Relaxed structures: R-3m BaSiF6(10-10) on I23 Bi12SiO20(100)

2 cells of BaSiF6(10-10) on 1 of Bi12SiO20(100), with [1-213] along [001]; the film is strained by +2.6% and −0.1% in the plane and −0.3% along its normal. The learned potential PET-MAD placed the film on the substrate, for up to three pairs of terminations. DFT then relaxed up to 6 Å on each side of the interface, with the rest of the substrate held and the rest of the film rigid, and the same atoms of each slab alone.

The interface (18 Ba, 48 Bi, 108 F, 80 O and 22 Si atoms), relaxed in r2SCAN+rVV10:
276
Lattice="10.0701 0 0 0 10.0701 0 0 0 53.76" pbc="T T F"
O 3.43 5.036 7.096
O 6.629 5.035 7.089
Bi 5.091 3.385 7.537
Bi 4.966 6.693 7.537
Bi 3.247 0.26 7.593
Bi 6.817 9.823 7.588
O 2.206 2.104 7.914
O 7.863 7.978 7.899
O 9.871 3.733 8.037
O 0.202 6.356 8.021
O 4.95 1.27 8.259
O 5.116 8.808 8.251
Bi 8.121 4.931 8.598
Bi 1.935 5.154 8.604
O 6.984 3.032 8.733
O 3.082 7.051 8.731
Bi 0.284 1.905 8.845
Bi 9.781 8.179 8.838
O 7.598 0.174 9.459
O 2.467 9.903 9.461
O 4.301 3.952 9.568
O 5.77 6.122 9.564
Bi 6.812 1.932 10.564
O 1.314 2.554 10.612
Si 5.035 5.039 10.58
O 8.752 7.517 10.604
Bi 3.257 8.147 10.565
Bi 3.248 1.754 10.868
O 8.755 2.581 10.864
O 1.312 7.495 10.859
Bi 6.82 8.319 10.869
O 6.081 4.226 11.533
O 3.986 5.856 11.525
O 2.44 0.165 12.093
O 7.633 9.905 12.094
Bi 9.924 1.759 12.539
Bi 1.828 4.889 12.47
Bi 8.242 5.181 12.47
Bi 0.146 8.312 12.539
O 3.048 3.048 12.698
O 7.022 7.022 12.698
O 5.168 1.341 13.187
O 4.902 8.729 13.187
O 0.133 3.695 13.27
O 9.937 6.376 13.27
O 8.083 1.987 13.759
O 1.987 8.083 13.759
Bi 4.889 3.276 13.918
Bi 5.181 6.794 13.918
Bi 6.863 0.146 13.988
Bi 3.207 9.924 13.988
O 7.511 4.902 14.406
O 2.559 5.168 14.406
O 0.953 0.953 14.793
O 9.117 9.117 14.793
O 3.695 2.476 15.613
Bi 8.312 3.207 15.601
Bi 1.759 6.863 15.601
O 6.376 7.594 15.613
Si 0 0 15.746
O 6.376 2.476 15.879
Bi 1.759 3.207 15.892
Bi 8.311 6.863 15.892
O 3.695 7.594 15.879
O 9.117 0.953 16.699
O 0.953 9.117 16.699
O 2.559 4.902 17.087
O 7.511 5.168 17.087
Bi 3.207 0.146 17.505
Bi 6.863 9.924 17.505
Bi 5.181 3.276 17.574
Bi 4.889 6.794 17.574
O 1.987 1.987 17.733
O 8.083 8.083 17.733
O 9.937 3.695 18.222
O 0.133 6.376 18.222
O 4.902 1.341 18.305
O 5.168 8.729 18.305
O 7.022 3.048 18.794
O 3.048 7.022 18.794
Bi 0.146 1.759 18.954
Bi 8.242 4.889 19.023
Bi 1.828 5.181 19.023
Bi 9.924 8.311 18.953
O 7.594 0.133 19.441
O 2.476 9.937 19.441
O 4.082 4.082 19.828
O 5.988 5.988 19.828
Bi 6.794 1.828 20.636
O 1.341 2.559 20.648
O 8.729 7.511 20.648
Bi 3.276 8.242 20.636
Si 5.035 5.035 20.781
Bi 3.276 1.828 20.927
O 8.729 2.559 20.914
O 1.341 7.511 20.914
Bi 6.794 8.242 20.927
O 6.055 4.115 21.708
O 4.026 5.958 21.718
O 2.49 0.199 22.204
O 7.564 9.893 22.201
Bi 8.076 5.15 22.539
Bi 0.17 8.399 22.549
Bi 9.901 1.744 22.601
O 3.198 3.224 22.584
Bi 2.011 4.946 22.554
O 6.857 6.847 22.576
O 5.108 1.335 23.328
O 4.947 8.773 23.263
O 0.488 3.529 23.535
O 9.576 6.613 23.475
O 1.929 8.011 23.829
O 8.095 2.115 23.879
Bi 6.8 0.045 24.149
Bi 3.305 10.033 24.145
Bi 4.933 3.259 24.154
Bi 5.132 6.88 24.163
O 7.648 5.031 24.62
O 2.511 5.094 24.613
O 9.116 9.185 24.632
O 0.897 1.045 24.751
O 3.382 2.33 25.236
O 6.721 7.857 25.15
Bi 8.532 6.961 25.443
Bi 1.55 3.146 25.519
Si 10.025 0.036 25.658
Bi 8.144 2.999 25.811
Bi 1.943 7.116 25.76
O 3.872 7.734 25.83
O 6.157 2.725 26.031
O 0.854 9.036 26.498
O 9.082 0.938 26.618
F 1.985 1.37 27.47
F 7.064 6.007 27.456
F 7.68 8.334 27.943
F 2.649 3.612 28.048
F 4.227 1.871 28.332
F 9.255 6.636 28.292
Si 2.657 2.074 28.83
Ba 5.163 4.402 28.796
Si 7.685 6.906 28.807
Ba 10.064 9.632 28.885
F 6.074 7.124 29.305
F 1.059 2.336 29.388
F 1.242 5.494 29.544
F 6.366 0.443 29.559
F 2.66 0.55 29.584
F 7.71 5.402 29.614
F 1.821 7.831 29.941
F 6.774 2.8 30.037
F 3.502 6.173 30.062
F 8.551 1.284 30.19
F 3.241 2.846 30.242
F 8.25 7.718 30.188
Si 6.976 1.311 30.84
Si 1.96 6.352 30.776
Ba 4.481 8.891 30.799
Ba 9.542 3.878 30.922
F 5.409 1.426 31.501
F 5.39 4.777 31.544
F 0.423 6.57 31.491
F 2.123 4.902 31.649
F 0.349 9.809 31.563
F 7.214 9.912 31.654
F 2.696 7.191 32.066
F 0.972 2 32.224
F 7.617 2.159 32.17
F 5.998 7.036 32.215
F 2.617 0.293 32.25
F 7.653 5.337 32.262
Si 1.072 0.453 32.918
Ba 3.596 2.964 32.919
Si 6.101 5.491 32.913
Ba 8.626 7.993 32.918
F 9.6 0.629 33.602
F 6.183 3.946 33.608
F 9.565 3.966 33.594
F 4.565 5.665 33.602
F 1.147 8.981 33.608
F 4.529 9.001 33.594
F 1.79 1.148 34.288
F 5.185 1.166 34.277
F 1.756 4.473 34.275
F 0.15 6.201 34.277
F 6.825 6.183 34.288
F 6.791 9.508 34.275
Ba 7.779 2.133 34.967
Si 0.223 4.654 34.967
Ba 2.744 7.168 34.967
Si 5.258 9.689 34.967
F 3.69 3.127 35.646
F 8.725 8.162 35.646
F 0.308 3.107 35.66
F 8.761 4.825 35.654
F 5.343 8.142 35.66
F 3.726 9.86 35.654
F 5.986 0.309 36.34
F 9.381 0.327 36.329
F 5.952 3.634 36.327
F 0.951 5.344 36.34
F 4.346 5.362 36.329
F 0.917 8.669 36.327
Ba 1.905 1.294 37.019
Si 4.419 3.815 37.019
Ba 6.94 6.329 37.019
Si 9.454 8.85 37.019
F 4.504 2.268 37.712
F 7.886 2.288 37.698
F 2.886 3.986 37.706
F 2.851 7.323 37.698
F 9.539 7.303 37.712
F 7.921 9.021 37.706
F 0.078 2.795 38.379
F 5.147 4.505 38.392
F 8.542 4.523 38.381
F 5.113 7.83 38.379
F 0.112 9.54 38.392
F 3.507 9.558 38.381
Ba 6.101 0.454 39.071
Si 8.615 2.976 39.071
Ba 1.066 5.489 39.071
Si 3.58 8.011 39.071
F 2.012 1.448 39.75
F 7.047 6.484 39.75
F 8.7 1.428 39.764
F 7.082 3.147 39.758
F 3.665 6.463 39.764
F 2.047 8.182 39.758
F 4.273 1.956 40.43
F 2.668 3.684 40.433
F 9.343 3.666 40.444
F 9.308 6.991 40.43
F 4.308 8.701 40.444
F 7.703 8.719 40.433
Si 2.744 2.133 41.118
Ba 5.268 4.668 41.139
Si 7.779 7.168 41.118
Ba 0.233 9.704 41.139
F 2.841 0.584 41.807
F 1.21 2.3 41.813
F 7.876 5.619 41.807
F 6.245 7.335 41.813
F 6.117 0.46 41.94
F 1.082 5.495 41.94
F 8.395 1.059 42.467
F 6.692 2.742 42.465
F 3.482 2.835 42.488
F 3.36 6.094 42.467
F 1.657 7.777 42.465
F 8.517 7.87 42.488
Si 6.889 1.239 43.237
Ba 9.357 3.72 43.195
Si 1.854 6.274 43.237
Ba 4.322 8.755 43.195
F 5.502 4.896 43.866
F 0.467 9.931 43.866
F 5.363 1.369 44.002
F 2.001 4.748 43.997
F 0.328 6.404 44.002
F 7.036 9.783 43.997
F 7.647 2.006 44.496
F 2.612 7.041 44.496
F 2.717 0.417 44.59
F 1.005 2.112 44.6
F 7.752 5.452 44.59
F 6.04 7.147 44.6
Ba 3.71 3.092 45.134
Ba 8.745 8.127 45.134
Si 1.149 0.542 45.318
Si 6.184 5.577 45.318
F 9.673 0.642 45.946
F 6.302 4.03 45.938
F 4.638 5.677 45.946
F 1.267 9.065 45.938
F 1.903 1.295 46.615
F 6.938 6.33 46.615

The strained slab of R-3m BaSiF6(10-10) alone (18 Ba, 108 F and 18 Si atoms), relaxed in r2SCAN+rVV10:
144
Lattice="10.0701 0 0 0 10.0701 0 0 0 33.6" pbc="T T F"
F 2.197 1.831 7.241
F 7.222 6.861 7.248
F 4.496 1.188 7.893
F 7.898 4.555 7.914
F 9.537 6.208 7.911
F 2.863 9.594 7.908
Si 2.956 1.072 8.53
Si 7.99 6.105 8.532
Ba 0.407 3.629 8.698
Ba 5.44 8.671 8.699
F 1.402 0.913 9.267
F 6.513 2.535 9.349
F 3.089 2.637 9.256
F 6.429 5.961 9.262
F 1.485 7.57 9.348
F 8.121 7.667 9.263
F 7.159 0.247 9.85
F 8.822 1.924 9.841
F 2.122 5.281 9.842
F 3.784 6.965 9.837
F 3.635 0.39 9.981
F 8.681 5.428 9.979
Si 7.295 1.78 10.598
Ba 4.807 4.248 10.635
Si 2.261 6.81 10.597
Ba 9.843 9.279 10.635
F 0.659 3.395 11.332
F 5.698 8.437 11.333
F 5.795 1.576 11.37
F 7.473 3.284 11.365
F 0.761 6.614 11.373
F 2.439 8.313 11.368
F 8.075 1.002 11.892
F 3.042 6.044 11.896
F 1.201 1.129 12.015
F 2.914 2.774 12.016
F 6.234 6.165 12.021
F 7.952 7.81 12.022
Ba 3.865 0.153 12.688
Si 1.367 2.666 12.7
Ba 8.9 5.188 12.688
Si 6.401 7.701 12.701
F 9.886 2.584 13.389
F 1.535 4.202 13.382
F 4.871 4.237 13.375
F 4.851 7.619 13.389
F 6.57 9.237 13.382
F 9.906 9.272 13.375
F 2.054 1.942 14.068
F 5.378 1.976 14.055
F 7.107 3.581 14.058
F 0.343 7.011 14.055
F 7.089 6.977 14.068
F 2.072 8.616 14.058
Ba 8.073 0.988 14.748
Si 5.559 3.509 14.747
Ba 3.038 6.023 14.748
Si 0.524 8.544 14.747
F 0.696 0.006 15.434
F 4.032 0.041 15.427
F 4.012 3.423 15.441
F 5.731 5.041 15.434
F 9.067 5.076 15.427
F 9.047 8.458 15.441
F 6.249 2.781 16.12
F 9.574 2.815 16.107
F 1.233 4.42 16.11
F 1.214 7.816 16.12
F 4.539 7.85 16.107
F 6.268 9.455 16.11
Ba 2.199 1.827 16.8
Si 9.755 4.348 16.799
Ba 7.234 6.862 16.8
Si 4.72 9.383 16.799
F 4.891 0.845 17.486
F 8.228 0.88 17.479
F 8.208 4.263 17.492
F 3.193 5.916 17.479
F 9.927 5.88 17.486
F 3.173 9.297 17.492
F 0.393 0.224 18.162
F 0.375 3.62 18.172
F 3.7 3.654 18.159
F 5.428 5.259 18.162
F 5.41 8.655 18.172
F 8.735 8.689 18.159
Si 8.916 0.152 18.851
Ba 6.395 2.666 18.852
Si 3.881 5.187 18.851
Ba 1.36 7.701 18.852
F 7.369 0.067 19.544
F 2.354 1.72 19.53
F 9.087 1.684 19.538
F 2.334 5.102 19.544
F 4.052 6.719 19.538
F 7.389 6.755 19.53
F 4.589 1.064 20.214
F 4.571 4.459 20.224
F 7.896 4.493 20.211
F 9.624 6.099 20.214
F 2.861 9.528 20.211
F 9.606 9.494 20.224
Si 3.039 0.988 20.899
Ba 0.539 3.499 20.919
Si 8.074 6.023 20.899
Ba 5.574 8.534 20.919
F 1.49 0.891 21.588
F 3.205 2.521 21.594
F 6.524 5.926 21.588
F 8.24 7.556 21.594
F 6.4 2.649 21.721
F 1.365 7.684 21.721
F 6.999 0.372 22.248
F 8.682 2.075 22.246
F 1.964 5.407 22.248
F 3.647 7.11 22.246
F 3.741 0.249 22.268
F 8.776 5.284 22.268
Si 7.18 1.877 23.018
Ba 4.625 4.445 22.976
Si 2.145 6.913 23.018
Ba 9.66 9.48 22.976
F 0.766 3.264 23.647
F 5.801 8.3 23.647
F 5.653 1.731 23.778
F 7.31 3.404 23.783
F 0.618 6.766 23.778
F 2.275 8.439 23.783
F 7.946 1.119 24.277
F 2.911 6.154 24.277
F 1.322 1.014 24.371
F 3.017 2.726 24.38
F 6.357 6.049 24.371
F 8.053 7.761 24.38
Ba 3.998 0.022 24.915
Ba 9.033 5.057 24.915
Si 1.448 2.583 25.099
Si 6.483 7.618 25.099
F 9.97 2.464 25.718
F 1.547 4.129 25.727
F 4.935 7.499 25.718
F 6.582 9.164 25.727
F 2.201 1.828 26.396
F 7.236 6.863 26.396
